Relaxed structures from a DFT study of N on C's site at the threading edge (a-type) dislocation in SiC (P63mc)

They can include metastable forms and reference structures, such as a clean host or a free molecule. Learned potentials proposed many of the starting structures, and made any amorphous part.

The defect in the dipole's cell (C239NSi240, charge -1), relaxed in r2SCAN:
480
Lattice="13.9724 -16.1839 0.0157 16.7774 16.1839 -0.0009 0 0 10.0766" pbc="T T T"
Si 19.752 -5.719 0.014
Si 3.005 -3.278 0.006
Si 8.897 -3.33 0.009
Si 11.845 -3.198 0.008
Si 18.027 -3.043 0.011
Si 24.572 -3.044 0.015
Si 21.306 -2.87 0.018
Si 9.938 -0.52 0.006
Si 16.01 -0.388 0.01
Si 26.507 -0.405 0.017
Si 23.362 -0.295 0.042
Si 4.054 2.111 0.01
Si 7.652 2.104 0.022
Si 19.829 2.538 0.011
Si 22.568 2.518 0.017
Si 21.19 5.174 0.01
Si 16.81 13.04 0.001
Si 13.746 13.077 -0.001
Si 4.799 -0.778 0.077
Si 7.102 -0.801 0.11
Si 19.133 -0.267 0.097
C 5.951 -3.481 1.849
C 14.853 -13.966 1.899
C 10.434 -11.251 1.889
C 13.501 -11.275 1.897
C 16.635 -11.309 1.907
C 8.999 -8.598 1.883
C 12.038 -8.606 1.892
C 15.117 -8.588 1.9
C 18.236 -8.553 1.906
C 21.333 -8.522 1.909
C 7.48 -6.015 1.877
C 10.498 -5.963 1.887
C 13.523 -5.907 1.895
C 16.61 -5.844 1.899
C 19.758 -5.695 1.913
C 22.886 -5.711 1.909
C 8.895 -3.361 1.886
C 3.019 -3.275 1.887
C 11.839 -3.224 1.897
C 14.867 -3.17 1.899
C 17.989 -3.054 1.906
C 24.621 -3.07 1.908
C 21.355 -2.812 1.909
C 7.273 -0.753 1.94
C 4.666 -0.691 1.925
C 1.836 -0.497 1.875
C 10.013 -0.54 1.885
C 12.94 -0.456 1.889
C 15.923 -0.403 1.891
C 26.561 -0.415 1.903
C 29.602 -0.447 1.898
C 23.524 -0.31 1.908
C 18.856 -0.166 1.901
C 4.117 2.095 1.896
C 7.514 2.064 1.904
C 10.78 2.22 1.893
C 28.525 2.25 1.892
C 13.882 2.296 1.883
C 25.513 2.312 1.88
C 16.859 2.388 1.867
C 19.776 2.512 1.875
C 22.598 2.473 1.882
C 5.825 4.823 1.893
C 8.98 4.897 1.9
C 12.106 4.979 1.89
C 15.166 5.03 1.882
C 24.198 5.021 1.876
C 18.173 5.08 1.874
C 21.188 5.115 1.879
C 22.723 7.638 1.878
C 10.467 7.689 1.893
C 13.567 7.697 1.887
C 16.618 7.703 1.882
C 19.654 7.678 1.879
C 21.198 10.206 1.875
C 18.177 10.319 1.883
C 12.057 10.39 1.888
C 15.141 10.369 1.886
C 16.819 13.025 1.887
C 13.768 13.058 1.889
Si 13.217 -14.863 2.526
Si 11.925 -12.163 2.524
Si 15.024 -12.183 2.522
Si 10.501 -9.494 2.523
Si 13.567 -9.494 2.525
Si 16.675 -9.486 2.525
Si 19.793 -9.494 2.525
Si 8.998 -6.864 2.523
Si 5.945 -6.831 2.522
Si 12.026 -6.839 2.524
Si 15.092 -6.785 2.525
Si 18.216 -6.691 2.527
Si 21.321 -6.645 2.53
Si 4.444 -4.261 2.515
Si 7.448 -4.3 2.516
Si 10.411 -4.211 2.523
Si 13.4 -4.121 2.525
Si 16.496 -4.033 2.526
Si 26.133 -4.003 2.534
Si 19.713 -3.779 2.541
Si 22.937 -3.848 2.541
Si 5.963 -1.782 2.511
Si 8.71 -1.613 2.522
Si 3.185 -1.513 2.533
Si 11.55 -1.436 2.521
Si 14.524 -1.379 2.517
Si 17.604 -1.261 2.516
Si 24.93 -1.296 2.536
Si 28.015 -1.349 2.531
Si 5.736 0.958 2.467
Si 9.293 1.188 2.505
Si 2.378 1.252 2.504
Si 12.442 1.32 2.512
Si 15.479 1.377 2.508
Si 23.956 1.449 2.513
Si 26.934 1.353 2.525
Si 18.403 1.497 2.486
Si 4.218 3.916 2.499
Si 7.426 3.903 2.499
Si 10.597 4.025 2.509
Si 13.688 4.085 2.512
Si 16.709 4.14 2.508
Si 25.655 4.072 2.519
Si 19.7 4.231 2.518
Si 22.663 4.198 2.521
Si 8.928 6.739 2.514
Si 12.034 6.785 2.515
Si 15.104 6.8 2.516
Si 18.136 6.816 2.517
Si 21.183 6.827 2.522
Si 24.234 6.753 2.52
Si 19.664 9.4 2.52
Si 10.469 9.521 2.517
Si 13.585 9.483 2.517
Si 16.641 9.458 2.519
Si 15.257 12.141 2.518
Si 18.265 12.069 2.521
Si 17.066 14.8 2.516
Si 21.764 -0.89 2.63
Si 21.165 1.508 2.594
C 5.949 -1.869 4.328
N 21.158 1.842 4.339
C 13.258 -14.867 4.426
C 11.944 -12.172 4.42
C 15.04 -12.187 4.423
C 10.507 -9.504 4.415
C 13.573 -9.502 4.421
C 16.679 -9.491 4.428
C 19.794 -9.511 4.434
C 9.001 -6.873 4.406
C 12.023 -6.852 4.416
C 5.943 -6.835 4.402
C 15.085 -6.794 4.425
C 18.214 -6.705 4.435
C 21.323 -6.667 4.437
C 4.439 -4.286 4.388
C 7.45 -4.329 4.392
C 10.407 -4.237 4.406
C 13.377 -4.137 4.419
C 16.473 -4.048 4.431
C 26.158 -4.009 4.436
C 19.716 -3.804 4.446
C 8.74 -1.691 4.402
C 3.227 -1.534 4.407
C 11.513 -1.464 4.416
C 14.483 -1.401 4.415
C 28.055 -1.358 4.427
C 17.539 -1.303 4.411
C 24.953 -1.296 4.43
C 5.667 1.047 4.414
C 9.265 1.183 4.422
C 2.412 1.256 4.416
C 12.393 1.309 4.418
C 26.964 1.346 4.42
C 15.436 1.365 4.412
C 23.944 1.43 4.407
C 18.39 1.524 4.395
C 4.219 3.924 4.41
C 7.416 3.875 4.414
C 10.582 4.012 4.414
C 13.668 4.07 4.412
C 16.692 4.132 4.407
C 25.665 4.059 4.415
C 22.681 4.231 4.402
C 19.67 4.273 4.399
C 8.923 6.72 4.418
C 12.031 6.77 4.416
C 15.099 6.792 4.411
C 18.124 6.825 4.402
C 21.179 6.835 4.4
C 24.241 6.76 4.406
C 19.661 9.395 4.399
C 10.479 9.497 4.422
C 13.594 9.475 4.415
C 16.645 9.457 4.407
C 15.281 12.134 4.411
C 18.283 12.061 4.401
C 17.113 14.785 4.412
C 22.964 -3.912 4.451
C 21.81 -1.145 4.454
Si 14.877 -13.973 5.046
Si 10.441 -11.266 5.044
Si 13.511 -11.284 5.043
Si 16.639 -11.313 5.039
Si 9.001 -8.604 5.043
Si 12.039 -8.617 5.043
Si 15.117 -8.594 5.043
Si 18.237 -8.562 5.044
Si 21.332 -8.533 5.046
Si 7.477 -6.033 5.042
Si 10.493 -5.979 5.044
Si 13.514 -5.916 5.044
Si 16.603 -5.848 5.046
Si 19.757 -5.707 5.043
Si 22.902 -5.737 5.049
Si 5.948 -3.525 5.047
Si 8.887 -3.417 5.048
Si 3.043 -3.289 5.035
Si 11.813 -3.24 5.042
Si 14.84 -3.176 5.042
Si 17.974 -3.055 5.047
Si 4.782 -0.707 5.001
Si 12.894 -0.473 5.046
Si 15.894 -0.41 5.041
Si 26.584 -0.424 5.048
Si 23.45 -0.329 5.038
Si 18.868 -0.181 5.007
Si 7.507 2.023 5.038
Si 4.113 2.109 5.021
Si 10.759 2.212 5.037
Si 28.544 2.237 5.047
Si 13.859 2.277 5.039
Si 25.504 2.286 5.047
Si 16.849 2.365 5.045
Si 19.757 2.548 5.017
Si 22.594 2.495 5.013
Si 5.823 4.813 5.029
Si 8.973 4.874 5.026
Si 12.098 4.964 5.032
Si 15.157 5.013 5.035
Si 24.207 5.026 5.043
Si 18.155 5.089 5.038
Si 21.182 5.114 5.033
Si 22.721 7.631 5.04
Si 10.47 7.672 5.032
Si 13.567 7.687 5.035
Si 16.615 7.701 5.036
Si 19.649 7.673 5.037
Si 21.195 10.193 5.04
Si 18.185 10.314 5.036
Si 12.066 10.386 5.037
Si 15.151 10.366 5.037
Si 16.848 13.017 5.036
Si 13.796 13.056 5.035
Si 24.636 -3.066 5.051
Si 21.408 -2.866 5.055
Si 7.253 -1.011 5.095
Si 9.953 -0.559 5.064
Si 1.91 -0.507 5.057
Si 29.651 -0.456 5.054
C 14.868 -13.967 6.94
C 13.505 -11.272 6.933
C 16.631 -11.305 6.935
C 10.441 -11.249 6.929
C 9.005 -8.582 6.924
C 12.039 -8.598 6.93
C 15.115 -8.586 6.937
C 18.236 -8.569 6.944
C 21.334 -8.537 6.946
C 7.483 -6.001 6.917
C 10.491 -5.947 6.925
C 13.517 -5.899 6.934
C 16.609 -5.847 6.943
C 19.751 -5.728 6.946
C 5.949 -3.501 6.908
C 3.037 -3.285 6.904
C 8.864 -3.349 6.915
C 11.808 -3.218 6.927
C 14.851 -3.166 6.934
C 17.992 -3.07 6.945
C 5.126 -0.786 6.875
C 6.765 -0.808 6.89
C 2.035 -0.511 6.938
C 9.798 -0.545 6.941
C 12.861 -0.465 6.932
C 29.681 -0.452 6.941
C 15.898 -0.415 6.925
C 26.605 -0.42 6.938
C 18.933 -0.32 6.88
C 23.561 -0.335 6.923
C 4.111 2.115 6.924
C 7.587 2.094 6.935
C 10.798 2.232 6.933
C 28.543 2.246 6.935
C 13.882 2.291 6.929
C 25.518 2.299 6.931
C 16.879 2.352 6.925
C 22.622 2.534 6.879
C 19.765 2.558 6.882
C 5.833 4.804 6.931
C 8.997 4.907 6.922
C 12.114 4.986 6.925
C 15.171 5.025 6.923
C 18.166 5.103 6.917
C 24.209 5.05 6.921
C 21.186 5.164 6.903
C 10.471 7.689 6.929
C 13.57 7.702 6.926
C 16.617 7.717 6.92
C 19.649 7.702 6.913
C 22.725 7.665 6.915
C 21.195 10.217 6.913
C 18.182 10.331 6.916
C 12.056 10.399 6.931
C 15.148 10.38 6.924
C 16.847 13.029 6.92
C 13.781 13.065 6.925
C 22.88 -5.724 6.952
C 24.601 -3.06 6.95
C 21.31 -2.861 6.965
Si 4.574 -2.496 7.546
Si 13.356 -13.05 7.566
Si 16.524 -13.108 7.568
Si 11.99 -10.371 7.564
Si 15.083 -10.388 7.564
Si 18.231 -10.423 7.566
Si 8.964 -10.319 7.566
Si 7.489 -7.717 7.563
Si 10.52 -7.704 7.564
Si 13.565 -7.69 7.564
Si 16.661 -7.665 7.565
Si 19.777 -7.594 7.566
Si 22.878 -7.572 7.57
Si 5.954 -5.186 7.563
Si 8.959 -5.096 7.567
Si 11.964 -5.003 7.563
Si 15.019 -4.963 7.564
Si 18.13 -4.878 7.565
Si 24.489 -4.857 7.57
Si 21.31 -4.75 7.573
Si 7.336 -2.544 7.569
Si 10.24 -2.328 7.564
Si 13.251 -2.255 7.562
Si 16.323 -2.198 7.563
Si 26.254 -2.191 7.569
Si 19.505 -2.062 7.562
Si 23.073 -2.074 7.577
Si 3.754 0.341 7.566
Si 8.083 0.339 7.585
Si 0.56 0.445 7.559
Si 11.23 0.454 7.568
Si 14.292 0.509 7.565
Si 25.159 0.532 7.569
Si 28.209 0.477 7.57
Si 17.3 0.581 7.559
Si 22.33 0.835 7.553
Si 20.113 0.868 7.554
Si 5.842 2.933 7.568
Si 9.13 3.098 7.556
Si 12.286 3.193 7.557
Si 15.333 3.247 7.56
Si 27.071 3.169 7.565
Si 24.122 3.314 7.556
Si 18.272 3.366 7.556
Si 21.198 3.467 7.556
Si 7.391 5.786 7.552
Si 10.525 5.868 7.553
Si 13.622 5.914 7.555
Si 22.716 5.949 7.562
Si 16.651 5.962 7.559
Si 19.663 5.983 7.56
Si 21.189 8.504 7.559
Si 12.024 8.6 7.555
Si 15.102 8.608 7.556
Si 18.144 8.585 7.557
Si 19.726 11.154 7.556
Si 13.635 11.286 7.555
Si 16.704 11.259 7.555
Si 18.421 13.899 7.555
Si 15.379 13.958 7.554
C 8.954 -10.312 9.447
C 7.491 -7.701 9.443
C 5.959 -5.155 9.435
C 4.518 -2.482 9.428
C 7.393 -2.503 9.437
C 3.565 0.369 9.434
C 8.276 0.378 9.442
C 11.334 0.478 9.449
C 17.432 0.602 9.437
C 22.043 0.843 9.447
C 20.404 0.865 9.443
C 15.37 3.268 9.442
C 24.093 3.317 9.432
C 18.312 3.371 9.427
C 21.204 3.511 9.422
C 13.635 5.927 9.45
C 16.664 5.969 9.443
C 19.669 6.002 9.438
C 22.721 5.967 9.438
C 21.195 8.517 9.44
C 15.101 8.615 9.449
C 18.142 8.594 9.444
C 19.713 11.16 9.445
C 16.689 11.269 9.449
C 18.373 13.911 9.446
C 15.335 13.966 9.449
C 14.437 -15.725 9.459
C 16.497 -13.099 9.471
C 13.323 -13.038 9.461
C 11.979 -10.36 9.456
C 15.074 -10.381 9.465
C 18.231 -10.425 9.473
C 10.522 -7.695 9.452
C 13.567 -7.679 9.461
C 16.664 -7.661 9.467
C 19.776 -7.588 9.474
C 22.878 -7.568 9.475
C 8.975 -5.077 9.45
C 11.979 -4.987 9.458
C 15.035 -4.95 9.462
C 18.14 -4.87 9.468
C 24.478 -4.852 9.471
C 21.309 -4.752 9.482
C 10.289 -2.303 9.454
C 13.299 -2.238 9.459
C 16.371 -2.184 9.464
C 26.213 -2.185 9.47
C 19.557 -2.056 9.484
C 23.029 -2.078 9.48
C 14.377 0.53 9.452
C 28.133 0.489 9.461
C 25.044 0.552 9.462
C 5.846 2.891 9.466
C 9.16 3.115 9.464
C 12.322 3.211 9.454
C 27.04 3.185 9.45
C 7.392 5.786 9.46
C 10.535 5.88 9.458
C 12.023 8.608 9.454
C 13.62 11.293 9.452
Si 14.819 -13.962 10.085
Si 13.486 -11.264 10.083
Si 16.616 -11.299 10.086
Si 10.421 -11.24 10.081
Si 8.997 -8.577 10.082
Si 12.035 -8.59 10.082
Si 15.113 -8.577 10.082
Si 18.236 -8.56 10.084
Si 21.334 -8.525 10.087
Si 7.482 -5.981 10.082
Si 10.5 -5.939 10.082
Si 13.529 -5.885 10.082
Si 16.621 -5.832 10.081
Si 22.876 -5.713 10.088
Si 5.949 -3.439 10.064
Si 14.89 -3.145 10.084
Si 1.904 -0.499 10.069
Si 12.952 -0.445 10.082
Si 29.598 -0.442 10.088
Si 10.853 2.246 10.078
Si 13.939 2.305 10.074
Si 25.467 2.312 10.078
Si 28.493 2.254 10.083
Si 16.94 2.363 10.066
Si 5.833 4.805 10.07
Si 9.013 4.922 10.076
Si 12.134 4.999 10.074
Si 15.193 5.036 10.073
Si 24.188 5.043 10.078
Si 18.194 5.099 10.075
Si 10.476 7.7 10.073
Si 13.574 7.711 10.073
Si 16.623 7.718 10.076
Si 19.654 7.711 10.079
Si 22.728 7.672 10.08
Si 21.2 10.236 10.078
Si 18.172 10.334 10.077
Si 12.045 10.41 10.072
Si 15.136 10.387 10.075

The defect in the dipole's cell (C239NSi240, charge +1), relaxed in r2SCAN:
480
Lattice="13.9724 -16.1839 0.0157 16.7774 16.1839 -0.0009 0 0 10.0766" pbc="T T T"
Si 19.755 -5.741 0.012
Si 3.01 -3.27 0.005
Si 8.905 -3.334 0.008
Si 11.852 -3.203 0.007
Si 9.947 -0.526 0.007
Si 23.343 -0.3 0.014
Si 4.048 2.11 0.011
Si 7.649 2.097 0.023
Si 10.849 2.24 0.003
Si 9.01 4.913 0.002
Si 16.812 13.045 0
Si 4.809 -0.773 0.076
Si 7.115 -0.804 0.111
Si 19.161 -0.256 0.056
C 5.96 -3.474 1.849
C 14.841 -13.967 1.9
C 10.423 -11.257 1.889
C 13.493 -11.277 1.898
C 16.628 -11.311 1.908
C 8.996 -8.601 1.881
C 12.037 -8.609 1.892
C 15.117 -8.589 1.9
C 18.235 -8.562 1.907
C 21.333 -8.538 1.911
C 7.485 -6.013 1.875
C 10.505 -5.968 1.886
C 13.532 -5.907 1.895
C 16.621 -5.843 1.899
C 22.897 -5.751 1.907
C 19.763 -5.719 1.913
C 8.911 -3.369 1.883
C 3.024 -3.265 1.887
C 11.855 -3.228 1.896
C 14.889 -3.167 1.898
C 24.616 -3.08 1.907
C 18.024 -3.049 1.904
C 21.382 -2.918 1.897
C 7.303 -0.763 1.935
C 4.68 -0.68 1.926
C 1.837 -0.494 1.875
C 10.037 -0.548 1.886
C 12.974 -0.459 1.89
C 15.984 -0.393 1.894
C 26.53 -0.416 1.9
C 29.589 -0.446 1.898
C 23.44 -0.314 1.9
C 18.947 -0.107 1.884
C 4.104 2.099 1.897
C 7.505 2.057 1.905
C 10.778 2.212 1.894
C 28.508 2.248 1.893
C 13.882 2.296 1.884
C 25.482 2.3 1.882
C 16.848 2.406 1.866
C 22.574 2.462 1.871
C 19.717 2.599 1.861
C 5.82 4.817 1.894
C 8.978 4.886 1.902
C 12.104 4.973 1.892
C 15.157 5.038 1.882
C 24.189 5.017 1.873
C 18.15 5.116 1.871
C 21.18 5.136 1.877
C 22.724 7.646 1.876
C 10.47 7.673 1.893
C 13.563 7.698 1.887
C 16.609 7.72 1.881
C 19.651 7.692 1.878
C 21.202 10.215 1.873
C 18.178 10.33 1.882
C 12.056 10.386 1.889
C 15.138 10.378 1.885
C 16.818 13.031 1.887
C 13.765 13.061 1.888
Si 13.208 -14.862 2.527
Si 11.918 -12.164 2.525
Si 15.017 -12.184 2.524
Si 10.499 -9.496 2.524
Si 13.565 -9.497 2.526
Si 16.671 -9.493 2.527
Si 19.79 -9.508 2.527
Si 9.001 -6.863 2.522
Si 5.949 -6.819 2.52
Si 12.03 -6.842 2.524
Si 15.095 -6.788 2.525
Si 18.216 -6.711 2.528
Si 21.326 -6.677 2.533
Si 7.456 -4.296 2.514
Si 4.451 -4.249 2.514
Si 10.423 -4.217 2.521
Si 13.412 -4.123 2.524
Si 16.51 -4.036 2.525
Si 26.142 -4.01 2.534
Si 22.972 -3.931 2.547
Si 19.723 -3.842 2.542
Si 5.981 -1.772 2.51
Si 8.731 -1.625 2.521
Si 3.193 -1.503 2.533
Si 11.572 -1.443 2.52
Si 14.559 -1.381 2.514
Si 17.669 -1.259 2.504
Si 24.918 -1.309 2.542
Si 28.005 -1.349 2.532
Si 5.708 0.979 2.472
Si 9.283 1.173 2.505
Si 2.369 1.255 2.506
Si 12.438 1.317 2.512
Si 15.471 1.389 2.505
Si 23.932 1.439 2.527
Si 26.921 1.354 2.526
Si 18.382 1.545 2.479
Si 4.209 3.915 2.502
Si 7.42 3.895 2.502
Si 10.593 4.017 2.511
Si 13.681 4.089 2.513
Si 25.647 4.068 2.521
Si 16.694 4.167 2.508
Si 22.652 4.228 2.524
Si 19.671 4.312 2.521
Si 8.929 6.723 2.517
Si 12.035 6.777 2.517
Si 15.099 6.813 2.517
Si 24.232 6.76 2.519
Si 18.125 6.851 2.517
Si 21.182 6.854 2.521
Si 19.666 9.418 2.52
Si 10.482 9.494 2.519
Si 13.588 9.484 2.518
Si 16.64 9.475 2.519
Si 15.259 12.148 2.519
Si 18.27 12.081 2.521
Si 17.064 14.805 2.516
Si 21.089 1.747 2.623
Si 21.897 -1.226 2.656
C 5.958 -1.862 4.327
N 21.139 1.851 4.334
C 13.252 -14.867 4.426
C 11.938 -12.173 4.42
C 15.034 -12.188 4.424
C 10.505 -9.506 4.415
C 13.573 -9.503 4.421
C 16.677 -9.495 4.429
C 19.793 -9.521 4.436
C 9.003 -6.874 4.405
C 12.029 -6.854 4.415
C 5.945 -6.829 4.4
C 15.092 -6.795 4.425
C 18.218 -6.715 4.435
C 21.328 -6.687 4.439
C 4.444 -4.278 4.386
C 7.456 -4.327 4.39
C 10.419 -4.242 4.404
C 13.391 -4.138 4.419
C 16.492 -4.048 4.43
C 26.162 -4.016 4.435
C 19.73 -3.826 4.445
C 8.755 -1.701 4.401
C 3.235 -1.526 4.407
C 11.527 -1.47 4.414
C 14.498 -1.407 4.41
C 28.06 -1.359 4.425
C 17.58 -1.318 4.395
C 24.976 -1.305 4.427
C 21.937 -1.232 4.416
C 5.655 1.058 4.416
C 9.263 1.174 4.422
C 2.405 1.259 4.417
C 12.393 1.306 4.418
C 26.957 1.344 4.419
C 15.432 1.377 4.411
C 23.934 1.423 4.408
C 18.37 1.551 4.396
C 4.213 3.924 4.412
C 7.412 3.867 4.416
C 10.581 4.005 4.415
C 13.665 4.073 4.414
C 25.658 4.056 4.415
C 16.686 4.151 4.407
C 22.671 4.231 4.4
C 19.661 4.288 4.399
C 8.924 6.708 4.42
C 12.033 6.764 4.417
C 15.098 6.799 4.411
C 18.122 6.84 4.401
C 21.177 6.844 4.398
C 24.237 6.76 4.404
C 19.663 9.406 4.397
C 10.486 9.479 4.423
C 13.596 9.475 4.415
C 16.646 9.466 4.406
C 15.284 12.137 4.41
C 18.287 12.07 4.4
C 17.116 14.789 4.411
C 22.976 -3.954 4.456
Si 14.873 -13.972 5.048
Si 10.44 -11.265 5.045
Si 13.509 -11.285 5.044
Si 16.635 -11.316 5.041
Si 9.002 -8.602 5.043
Si 12.041 -8.619 5.044
Si 15.118 -8.598 5.044
Si 18.236 -8.576 5.047
Si 21.332 -8.553 5.049
Si 7.481 -6.029 5.041
Si 10.499 -5.983 5.043
Si 13.52 -5.921 5.044
Si 16.61 -5.858 5.047
Si 19.764 -5.738 5.047
Si 5.955 -3.52 5.045
Si 8.898 -3.424 5.048
Si 3.049 -3.28 5.034
Si 11.822 -3.246 5.042
Si 14.851 -3.185 5.044
Si 4.792 -0.699 5.002
Si 12.891 -0.472 5.048
Si 26.6 -0.427 5.048
Si 23.494 -0.345 5.035
Si 7.494 2.015 5.04
Si 4.105 2.112 5.024
Si 10.75 2.207 5.039
Si 28.543 2.239 5.048
Si 13.842 2.287 5.042
Si 25.507 2.287 5.048
Si 22.604 2.502 5.021
Si 19.738 2.58 5.037
Si 5.819 4.803 5.032
Si 8.968 4.863 5.028
Si 12.091 4.962 5.035
Si 15.144 5.028 5.038
Si 24.207 5.031 5.043
Si 18.144 5.114 5.043
Si 21.179 5.132 5.036
Si 22.722 7.641 5.039
Si 10.471 7.657 5.035
Si 13.564 7.69 5.037
Si 16.61 7.716 5.038
Si 19.649 7.69 5.037
Si 21.199 10.203 5.039
Si 18.187 10.326 5.036
Si 12.069 10.378 5.038
Si 15.152 10.371 5.037
Si 16.852 13.023 5.036
Si 13.801 13.055 5.035
Si 22.91 -5.773 5.055
Si 17.999 -3.084 5.052
Si 24.647 -3.083 5.052
Si 21.427 -2.921 5.066
Si 7.27 -1.024 5.098
Si 9.959 -0.564 5.064
Si 1.915 -0.503 5.057
Si 29.657 -0.454 5.054
Si 15.853 -0.384 5.05
Si 18.629 -0.093 5.131
Si 16.815 2.405 5.052
C 14.862 -13.968 6.942
C 10.435 -11.252 6.93
C 13.501 -11.274 6.934
C 16.626 -11.308 6.937
C 9.004 -8.582 6.922
C 12.039 -8.6 6.93
C 15.116 -8.589 6.937
C 18.235 -8.577 6.945
C 21.334 -8.549 6.948
C 7.486 -5.999 6.915
C 10.496 -5.95 6.924
C 13.522 -5.901 6.933
C 16.615 -5.85 6.943
C 19.754 -5.742 6.948
C 5.955 -3.498 6.906
C 8.872 -3.352 6.913
C 3.042 -3.279 6.904
C 11.817 -3.222 6.926
C 14.863 -3.167 6.933
C 18.006 -3.072 6.945
C 24.601 -3.067 6.949
C 5.133 -0.783 6.875
C 6.773 -0.808 6.889
C 9.806 -0.551 6.94
C 2.036 -0.509 6.939
C 12.868 -0.468 6.932
C 29.679 -0.452 6.942
C 15.905 -0.411 6.928
C 26.601 -0.423 6.938
C 18.94 -0.312 6.9
C 23.557 -0.342 6.916
C 4.106 2.114 6.927
C 7.585 2.089 6.937
C 10.797 2.227 6.934
C 28.535 2.244 6.936
C 13.879 2.293 6.931
C 25.509 2.296 6.931
C 16.871 2.367 6.929
C 22.612 2.538 6.875
C 19.756 2.574 6.883
C 5.83 4.796 6.933
C 8.995 4.899 6.924
C 12.111 4.983 6.927
C 15.166 5.033 6.924
C 18.16 5.119 6.917
C 24.203 5.051 6.92
C 21.181 5.176 6.902
C 10.471 7.68 6.931
C 13.568 7.704 6.927
C 16.615 7.727 6.92
C 19.647 7.712 6.912
C 22.724 7.671 6.914
C 21.197 10.224 6.911
C 18.183 10.339 6.915
C 12.056 10.395 6.931
C 15.147 10.385 6.924
C 16.848 13.033 6.919
C 13.78 13.064 6.925
C 22.883 -5.74 6.955
C 21.315 -2.876 6.966
Si 4.58 -2.491 7.545
Si 22.333 0.835 7.536
Si 20.118 0.894 7.548
Si 13.353 -13.051 7.567
Si 16.519 -13.111 7.57
Si 11.988 -10.372 7.565
Si 15.081 -10.392 7.565
Si 18.228 -10.433 7.568
Si 8.964 -10.316 7.565
Si 7.491 -7.712 7.562
Si 10.522 -7.705 7.564
Si 13.567 -7.693 7.564
Si 16.661 -7.674 7.566
Si 19.777 -7.614 7.568
Si 5.958 -5.181 7.562
Si 8.964 -5.097 7.566
Si 11.968 -5.007 7.563
Si 15.024 -4.97 7.564
Si 18.136 -4.893 7.566
Si 24.49 -4.868 7.569
Si 21.315 -4.78 7.573
Si 7.343 -2.546 7.568
Si 10.246 -2.332 7.564
Si 13.255 -2.26 7.562
Si 16.33 -2.206 7.564
Si 26.258 -2.195 7.568
Si 19.522 -2.086 7.56
Si 23.079 -2.086 7.571
Si 3.757 0.341 7.567
Si 8.088 0.337 7.586
Si 0.561 0.445 7.56
Si 11.229 0.451 7.57
Si 14.283 0.515 7.57
Si 25.16 0.529 7.567
Si 28.209 0.476 7.571
Si 17.271 0.61 7.584
Si 5.838 2.926 7.57
Si 9.123 3.091 7.558
Si 12.276 3.193 7.56
Si 27.068 3.169 7.566
Si 15.316 3.263 7.564
Si 24.121 3.319 7.553
Si 18.259 3.391 7.555
Si 21.197 3.486 7.552
Si 7.388 5.773 7.555
Si 10.52 5.86 7.555
Si 13.613 5.919 7.557
Si 16.641 5.978 7.559
Si 19.659 6.001 7.56
Si 22.717 5.962 7.561
Si 21.19 8.515 7.558
Si 8.905 8.593 7.557
Si 12.021 8.596 7.556
Si 15.097 8.615 7.557
Si 18.142 8.598 7.556
Si 19.729 11.162 7.556
Si 13.635 11.286 7.555
Si 16.704 11.265 7.555
Si 18.424 13.903 7.555
Si 15.382 13.959 7.554
C 8.949 -10.313 9.446
C 7.492 -7.698 9.441
C 5.963 -5.151 9.434
C 8.981 -5.08 9.448
C 4.524 -2.477 9.428
C 7.402 -2.505 9.434
C 3.567 0.369 9.435
C 8.289 0.376 9.442
C 17.443 0.608 9.449
C 20.405 0.894 9.43
C 22.038 0.852 9.427
C 15.364 3.274 9.444
C 24.086 3.318 9.431
C 18.298 3.389 9.423
C 21.199 3.528 9.418
C 16.654 5.981 9.442
C 19.663 6.014 9.437
C 22.718 5.975 9.437
C 21.195 8.524 9.439
C 15.096 8.621 9.449
C 18.139 8.603 9.443
C 19.715 11.167 9.445
C 16.687 11.274 9.449
C 18.374 13.914 9.446
C 15.332 13.967 9.449
C 14.433 -15.726 9.46
C 16.489 -13.101 9.473
C 13.314 -13.041 9.463
C 11.973 -10.364 9.457
C 15.069 -10.383 9.467
C 18.228 -10.431 9.474
C 10.522 -7.698 9.451
C 13.568 -7.681 9.461
C 16.666 -7.664 9.468
C 19.776 -7.599 9.476
C 22.878 -7.583 9.476
C 11.985 -4.99 9.457
C 15.042 -4.952 9.462
C 18.149 -4.873 9.469
C 24.477 -4.859 9.471
C 21.314 -4.773 9.479
C 10.3 -2.307 9.453
C 13.311 -2.24 9.458
C 16.385 -2.183 9.464
C 26.208 -2.188 9.469
C 19.575 -2.054 9.482
C 23.026 -2.087 9.475
C 11.346 0.473 9.45
C 14.39 0.53 9.456
C 25.027 0.544 9.463
C 28.123 0.486 9.463
C 5.843 2.886 9.467
C 9.159 3.108 9.466
C 12.321 3.208 9.456
C 27.028 3.18 9.452
C 7.39 5.777 9.462
C 10.533 5.872 9.459
C 13.628 5.929 9.451
C 12.02 8.605 9.454
C 13.617 11.294 9.451
Si 14.812 -13.963 10.086
Si 13.481 -11.267 10.084
Si 16.61 -11.304 10.088
Si 10.416 -11.241 10.081
Si 8.997 -8.574 10.08
Si 12.034 -8.592 10.082
Si 15.111 -8.581 10.084
Si 18.234 -8.572 10.086
Si 21.334 -8.541 10.089
Si 7.486 -5.976 10.08
Si 10.504 -5.942 10.081
Si 13.532 -5.889 10.081
Si 16.624 -5.839 10.081
Si 22.885 -5.738 10.084
Si 5.955 -3.434 10.064
Si 14.897 -3.151 10.081
Si 18.038 -3.052 10.08
Si 24.578 -3.056 10.086
Si 21.323 -2.908 10.073
Si 1.905 -0.497 10.069
Si 12.96 -0.45 10.081
Si 16.016 -0.391 10.083
Si 26.501 -0.41 10.088
Si 29.595 -0.442 10.088
Si 13.932 2.308 10.075
Si 25.459 2.309 10.076
Si 28.487 2.252 10.083
Si 16.927 2.384 10.064
Si 22.56 2.525 10.065
Si 19.815 2.571 10.064
Si 5.829 4.795 10.072
Si 12.129 4.996 10.076
Si 15.184 5.048 10.073
Si 18.182 5.125 10.071
Si 24.185 5.05 10.072
Si 21.186 5.196 10.081
Si 10.477 7.689 10.074
Si 13.571 7.714 10.074
Si 16.618 7.733 10.075
Si 19.652 7.728 10.078
Si 22.729 7.684 10.077
Si 21.202 10.246 10.077
Si 18.173 10.345 10.077
Si 12.048 10.404 10.072
Si 15.136 10.393 10.074
Si 13.748 13.076 10.074
